Relaxed structures from a DFT study of these cases:
- bulk polar (Pca21) Hf0.5Zr0.5O2; ordered alloy, stress-free
- bulk hcp Ru; stress-free
- a shorted capacitor of polar (Pca21) Hf0.5Zr0.5O2 (111) between Ru(0001) electrodes; 6 cation planes thick, ordered alloy, hcp Ru strained to fit the film, abrupt single-domain model

They can include metastable forms, forms that only their symmetry keeps from distorting, and reference structures, such as a clean host or a free molecule. Many lattices were held, and may come from another functional. Learned potentials proposed many of the starting structures, and made any amorphous part.

A periodic stack of film and electrode (12 Hf, 47 O, 42 Ru and 12 Zr atoms), relaxed in r2SCAN+rVV10 with its third lattice vector free:
113
Lattice="-3.4862 6.227 0 -7.2698 0 0 1.6861 1.3733 30.6874" pbc="T T T"
Hf -8.975 3.192 0.06
O -3.483 1.97 0.439
O -8.875 5.286 0.682
O -7.005 3.069 0.83
O -0.561 0.353 1.64
O -4.608 3.724 1.881
O -6.783 6.234 2.021
O -1.876 3.2 2.158
O -5.472 1.159 2.612
Hf -3.538 2.024 2.682
Zr -7.269 2.112 2.79
Zr -8.651 5.28 2.861
Hf -5.147 5.34 2.992
O -6.946 4.108 3.405
O -1.714 1.219 3.712
O -3.189 5.086 3.783
O -4.09 2.51 4.553
O -8.066 5.846 4.832
O -6.805 2.113 4.951
O -5.336 5.319 5.107
O -1.677 3.287 5.584
Hf -7.007 4.14 5.629
Zr -3.487 4.208 5.737
Zr -1.391 1.163 5.829
Hf -5.15 1.238 5.936
O -3.143 6.223 6.347
O -3.204 1.003 6.73
O -5.222 3.325 6.657
O -7.579 4.64 7.502
O -0.782 1.746 7.789
O -3.026 4.226 7.901
O -5.336 1.212 8.062
O -5.166 5.419 8.487
Hf -3.225 6.255 8.578
Zr -6.981 6.323 8.694
Zr -4.877 3.291 8.772
Hf -1.364 3.366 8.878
O -3.139 2.112 9.295
O -8.717 5.443 9.62
O -6.686 3.141 9.69
O -0.331 0.544 10.446
O -4.24 3.91 10.688
O -6.51 6.313 10.846
O -1.54 3.342 11.015
O -5.166 1.298 11.437
Hf -3.224 2.148 11.49
Zr -6.991 2.203 11.623
Zr -8.347 5.391 11.735
Hf -4.833 5.471 11.86
O -6.575 4.221 12.285
O -1.488 1.339 12.565
O -2.887 5.348 12.662
O -3.914 2.812 13.246
O -7.634 6.042 13.649
O -6.569 2.183 13.766
O -5.003 5.503 14.043
O -1.334 3.537 14.268
Hf -6.71 4.274 14.47
Zr -3.209 4.266 14.605
Zr -1.045 1.308 14.663
Hf -4.867 1.374 14.684
O -2.945 1.717 15.335
O -2.723 6.356 15.256
O -5.025 3.39 15.39
Ru -9.384 6.666 17.307
Ru -3.1 1.419 17.368
Ru -0.569 2.352 17.408
Ru -5.216 3.256 17.414
Ru -7.279 4.956 17.381
Ru -4.637 5.863 17.434
Ru -2.544 4.091 17.465
Ru -4.743 1.692 19.389
Ru -6.191 6.146 19.436
Ru -3.56 7.052 19.436
Ru -2.103 2.581 19.463
Ru -6.782 3.502 19.459
Ru -4.133 4.373 19.464
Ru -1.524 5.271 19.463
Ru -3.197 1.409 21.535
Ru -5.212 3.179 21.537
Ru -4.634 5.867 21.544
Ru -9.282 6.764 21.537
Ru -0.556 2.3 21.552
Ru -2.592 4.084 21.555
Ru -7.248 4.978 21.55
Ru -4.735 1.692 23.682
Ru -2.108 2.589 23.675
Ru -6.779 3.482 23.686
Ru -4.156 4.365 23.669
Ru -1.527 5.271 23.691
Ru -6.19 6.14 23.676
Ru -3.552 7.042 23.699
Ru -3.162 1.4 25.766
Ru -0.571 2.29 25.808
Ru -5.217 3.192 25.754
Ru -2.599 4.087 25.751
Ru -7.253 4.967 25.813
Ru -4.635 5.854 25.789
Ru -2.009 6.748 25.83
Ru -4.607 1.78 27.813
Ru -2.108 2.555 27.779
Ru -6.739 3.428 27.829
Ru -4.177 4.376 27.758
Ru -1.557 5.257 27.859
Ru -6.165 6.114 27.856
Ru -3.667 6.991 27.889
O 0.561 2.914 29.828
O -4.016 2.507 29.921
O -1.665 5.513 29.942
O -3.82 6.677 30.208
Zr -2.119 1.418 30.471
Zr -3.526 4.523 30.541
Hf -1.829 7.51 30.465

A periodic stack of film and electrode (12 Hf, 47 O, 42 Ru and 12 Zr atoms), relaxed in r2SCAN+rVV10 with its third lattice vector free:
113
Lattice="-3.4862 6.227 0 -7.2698 0 0 1.2419 1.175 30.7332" pbc="T T T"
Hf -9.037 3.247 0.11
O -3.532 1.961 0.458
O -9.085 5.312 0.747
O -7.136 2.644 0.993
O -0.858 0.191 1.601
O -4.825 3.633 1.874
O -6.968 6.128 1.999
O -2.034 3.166 2.197
O -5.638 1.049 2.699
Hf -3.712 1.949 2.676
Zr -7.467 1.961 2.862
Zr -8.825 5.193 2.922
Hf -5.354 5.223 3.026
O -7.119 3.994 3.446
O -1.942 1.11 3.734
O -3.393 5.028 3.804
O -4.278 2.441 4.559
O -8.242 5.742 4.88
O -6.998 2.011 5.017
O -5.523 5.228 5.156
O -1.864 3.192 5.606
Hf -7.186 4.038 5.671
Zr -3.672 4.115 5.767
Zr -1.578 1.062 5.87
Hf -5.329 1.147 5.966
O -3.321 6.125 6.382
O -5.396 3.226 6.69
O -3.391 0.92 6.765
O -7.76 4.541 7.54
O -0.97 1.648 7.823
O -3.208 4.129 7.934
O -5.52 1.116 8.093
O -5.35 5.325 8.516
Hf -3.407 6.157 8.61
Zr -7.166 6.229 8.729
Zr -5.061 3.196 8.806
Hf -1.548 3.27 8.913
O -3.324 2.017 9.329
O -6.869 3.044 9.723
O -8.9 5.348 9.653
O -0.515 0.449 10.478
O -4.422 3.817 10.719
O -6.692 6.217 10.878
O -1.724 3.246 11.049
O -5.348 1.203 11.469
Hf -3.407 2.053 11.524
Zr -7.175 2.105 11.656
Zr -8.53 5.296 11.769
Hf -5.016 5.375 11.893
O -6.758 4.125 12.316
O -1.673 1.243 12.598
O -3.07 5.254 12.693
O -4.098 2.718 13.279
O -7.817 5.946 13.681
O -6.755 2.087 13.798
O -5.187 5.406 14.076
O -1.518 3.441 14.304
Hf -6.893 4.177 14.501
Zr -3.394 4.171 14.639
Zr -1.229 1.211 14.699
Hf -5.053 1.278 14.716
O -2.905 6.26 15.285
O -3.131 1.615 15.367
O -5.213 3.292 15.424
Ru -9.584 6.556 17.341
Ru -3.3 1.309 17.399
Ru -0.772 2.239 17.445
Ru -5.418 3.142 17.447
Ru -7.483 4.841 17.413
Ru -2.751 3.982 17.5
Ru -4.839 5.748 17.467
Ru -4.946 1.578 19.42
Ru -2.308 2.466 19.499
Ru -6.983 3.388 19.494
Ru -4.339 4.259 19.497
Ru -1.725 5.156 19.498
Ru -6.395 6.029 19.467
Ru -3.763 6.938 19.47
Ru -3.399 1.293 21.567
Ru -0.76 2.186 21.589
Ru -5.416 3.064 21.574
Ru -2.798 3.967 21.585
Ru -7.448 4.865 21.587
Ru -4.842 5.752 21.578
Ru -9.481 6.65 21.572
Ru -4.939 1.572 23.722
Ru -2.321 2.467 23.709
Ru -6.975 3.377 23.723
Ru -4.36 4.245 23.702
Ru -1.726 5.152 23.72
Ru -6.407 6.024 23.721
Ru -3.752 6.918 23.718
Ru -3.366 1.283 25.833
Ru -0.775 2.172 25.8
Ru -5.425 3.072 25.8
Ru -2.791 3.968 25.784
Ru -4.83 5.738 25.787
Ru -7.471 4.857 25.88
Ru -2.208 6.628 25.864
Ru -2.308 2.429 27.825
Ru -7.012 3.285 27.839
Ru -4.309 4.252 27.766
Ru -3.85 6.907 27.847
Ru -4.863 1.659 27.878
Ru -6.303 5.982 27.931
Ru -1.848 5.133 27.962
O 0.073 2.785 29.834
O -4.494 2.274 30.004
O -5.923 5.502 30.026
O -2.341 5.382 30.102
Zr -2.749 1.249 30.54
Hf 1.151 1.168 30.524
Zr -4.191 4.269 30.602
